Relaxed structures from a DFT study of a Si dangling bond (backed by two C and one N) near the interface of nitrided SiO2 on 4H-SiC(11-20)

They can include metastable forms and reference structures, such as a clean host or a free molecule. Learned potentials proposed many of the starting structures, and made any amorphous part.

A reaction's end (C68H6N12O61Si107), relaxed in HSE06:
254
Lattice="10.6618 0 0 0 10.0772 0 0.2082 1.0451 27.3764" pbc="T T T"
Si 2.629 0.189 0.627
C 2.716 2.152 0.586
Si 0.946 2.896 0.681
Si 9.959 5.397 0.702
Si 6.209 7.827 0.724
C 6.295 9.697 0.728
Si 8.005 0.404 0.751
Si 6.259 2.858 0.803
Si 4.596 5.298 0.808
Si 0.949 7.852 0.799
N 7.839 2.149 0.935
N 6.213 4.61 0.919
N 0.884 4.653 0.882
N 4.64 7.047 0.929
N 10.027 7.144 0.927
N 1.01 9.611 0.881
C 8.938 4.673 2.135
C 3.618 9.67 2.148
Si 0.076 0.246 2.19
Si 5.373 0.272 2.221
C 0.043 2.136 2.154
Si 3.582 2.756 2.222
Si 8.911 2.781 2.185
C 3.587 4.652 2.244
Si 1.825 5.285 2.228
Si 7.169 5.291 2.214
C 1.887 7.163 2.244
C 7.215 7.178 2.165
Si 3.656 7.763 2.227
Si 8.989 7.806 2.199
C 8.964 9.708 2.176
C 5.342 2.154 2.264
Si 2.719 0.226 3.726
Si 8.071 0.256 3.747
C 2.692 2.125 3.743
Si 0.918 2.759 3.74
Si 9.825 5.289 3.737
Si 6.305 7.806 3.743
C 6.289 9.698 3.743
C 8.065 2.158 3.762
Si 6.273 2.774 3.775
C 0.937 4.652 3.765
C 6.289 4.668 3.773
Si 4.5 5.283 3.778
C 4.526 7.184 3.781
C 9.837 7.19 3.765
Si 0.963 7.802 3.77
C 0.939 9.694 3.757
Si 0.061 0.246 5.295
Si 5.396 0.245 5.282
C 0.049 2.139 5.287
C 5.381 2.14 5.298
Si 3.601 2.757 5.285
Si 8.939 2.768 5.298
C 3.607 4.647 5.302
C 8.942 4.657 5.282
Si 1.83 5.28 5.297
Si 7.169 5.29 5.3
C 1.847 7.177 5.3
C 7.181 7.184 5.285
Si 3.625 7.804 5.301
Si 8.954 7.806 5.295
C 3.616 9.693 5.276
C 8.947 9.695 5.288
C 2.716 2.138 6.827
C 8.048 2.142 6.834
Si 0.941 2.762 6.824
Si 6.271 2.766 6.829
C 0.944 4.65 6.83
C 6.276 4.655 6.832
Si 4.5 5.282 6.832
Si 9.834 5.286 6.822
C 4.509 7.178 6.836
C 9.841 7.179 6.827
Si 0.954 7.802 6.828
Si 6.284 7.804 6.818
C 0.949 9.691 6.835
C 6.279 9.693 6.819
Si 2.724 10.322 6.821
Si 8.056 10.325 6.824
C 7.176 7.179 8.348
C 5.38 2.141 8.357
C 10.714 2.136 8.361
Si 3.605 2.763 8.367
Si 8.938 2.762 8.369
C 3.608 4.652 8.365
C 8.941 4.651 8.358
Si 1.833 5.282 8.362
Si 7.168 5.286 8.362
C 1.844 7.176 8.356
Si 3.618 7.803 8.367
Si 8.95 7.802 8.357
C 3.612 9.693 8.362
C 8.947 9.691 8.361
Si 5.389 10.325 8.352
Si 10.722 10.321 8.374
C 2.712 2.137 9.911
C 8.043 2.138 9.907
Si 0.934 2.756 9.901
Si 6.267 2.766 9.888
C 0.94 4.645 9.894
C 6.275 4.654 9.895
Si 4.502 5.284 9.894
Si 9.827 5.277 9.896
C 4.515 7.181 9.902
C 9.844 7.173 9.886
Si 0.959 7.797 9.888
Si 6.29 7.804 9.881
C 0.95 9.687 9.922
C 6.281 9.691 9.879
Si 2.725 10.319 9.907
Si 8.058 10.322 9.897
C 5.382 2.149 11.416
C 10.704 2.129 11.434
C 8.925 4.641 11.437
C 3.621 4.658 11.428
Si 1.836 5.269 11.422
Si 7.153 5.288 11.431
C 1.855 7.176 11.407
C 7.183 7.184 11.407
Si 3.635 7.8 11.443
Si 8.969 7.801 11.417
C 3.615 9.697 11.45
C 8.944 9.693 11.435
Si 5.401 10.325 11.408
Si 8.921 2.747 11.455
Si 3.593 2.766 11.451
Si 10.72 10.31 11.472
Si 9.846 5.284 12.943
C 9.895 7.171 12.943
C 6.298 9.693 12.946
C 2.666 2.144 13.029
C 8.02 2.126 13.03
Si 0.89 2.719 12.999
Si 6.251 2.77 12.969
C 0.931 4.624 12.963
C 6.266 4.661 13.006
Si 4.482 5.29 12.986
C 4.559 7.172 13.006
Si 1.001 7.789 12.958
Si 6.325 7.797 12.962
Si 2.708 10.338 12.993
Si 8.075 10.299 13.001
C 0.954 9.678 13.071
N 5.222 2.14 14.242
N 2.019 7.104 14.219
N 10.574 2.002 14.31
N 3.49 4.625 14.295
N 7.331 7.137 14.255
N 9.014 9.577 14.335
Si 1.882 5.372 14.391
Si 7.245 5.382 14.449
Si 8.941 7.815 14.416
Si 5.347 10.456 14.36
Si 8.994 2.766 14.519
Si 3.643 2.874 14.455
C 9 4.669 14.526
Si 3.59 7.822 14.464
C 3.651 9.687 14.467
Si 10.6 10.329 14.557
H 3.142 10.043 15.372
O 6.331 10.111 15.584
O 0.917 5.161 15.707
O 9.644 7.111 15.726
H 8.418 2.277 15.789
O 6.466 4.942 15.796
Si 9.98 5.503 15.891
O 4.166 7.324 15.897
O 3.148 2.525 15.983
O 0.438 9.901 16.079
O 4.153 4.678 17.108
Si 5.733 5.05 17.211
Si 6.365 10.008 17.165
Si 3.331 3.322 17.399
O 9.532 5.059 17.38
Si 4.617 7.588 17.421
O 5.104 9.114 17.62
O 7.733 9.322 17.611
Si 0.522 9.961 17.714
O 6.39 1.404 17.77
O 5.823 6.562 17.755
O 0.414 1.431 18.126
O 1.898 3.574 18.07
O 6.399 3.995 18.229
O 1.923 9.391 18.288
O 4.212 2.51 18.497
O 3.408 7.31 18.454
O 10.05 9.157 18.558
Si 5.818 2.567 18.702
Si 0.939 2.664 19.002
Si 9.85 5.012 18.958
Si 8.505 9.284 19.019
O 0.414 6.021 19.301
Si 2.723 8.462 19.35
O 10.298 3.526 19.404
O 7.891 8.026 19.819
O 8.596 5.488 19.872
O 8.252 10.593 19.949
O 3.917 9.258 20.083
O 6.294 2.333 20.21
O 1.787 2.188 20.287
O 1.779 7.842 20.514
Si 0.64 6.733 20.737
Si 8.418 6.841 20.764
Si 7.182 1.206 20.957
O 9.89 7.35 21.242
O 6.126 10.139 21.427
Si 4.548 9.768 21.472
Si 2.358 1.845 21.74
O 3.745 1.044 21.795
O 0.996 5.631 21.879
O 7.45 6.586 22.021
O 8 1.96 22.134
O 1.204 0.973 22.482
O 2.696 3.178 22.608
O 9.604 4.117 22.623
O 4.306 8.614 22.574
O 6.95 4.212 22.987
Si 8.269 3.267 23.056
Si 10.793 5.103 23.144
Si 6.831 5.8 23.308
H 2.529 6.775 23.405
O 5.309 6.334 23.584
Si 4.956 7.913 23.872
O 10.207 6.32 24.001
H 2.588 6.579 24.118
O 6.424 8.534 24.057
Si 1.074 10.829 24.079
Si 2.359 3.369 24.174
O 1.115 4.399 24.221
O 1.919 9.55 24.543
O 10.192 10.779 24.477
O 8.579 2.79 24.576
O 7.71 5.993 24.663
O 1.804 1.999 24.8
O 8.91 8.264 25.028
O 7.598 10.527 24.974
O 3.579 3.834 25.103
Si 9.112 6.669 25.119
Si 8.916 1.346 25.212
O 4.076 8.297 25.188
Si 7.46 8.948 25.195
Si 2.872 9.196 25.802
H 0.419 4.04 25.929
Si 4.034 4.022 26.644
O 9.549 6.17 26.591
O 6.941 8.438 26.632
O 3.39 10.52 26.642
O 9.13 1.277 26.799
O 5.581 3.493 26.849
O 0.261 3.576 26.759
O 1.915 8.385 26.826
O 4.112 5.646 26.876
H 5.969 11.089 27.212
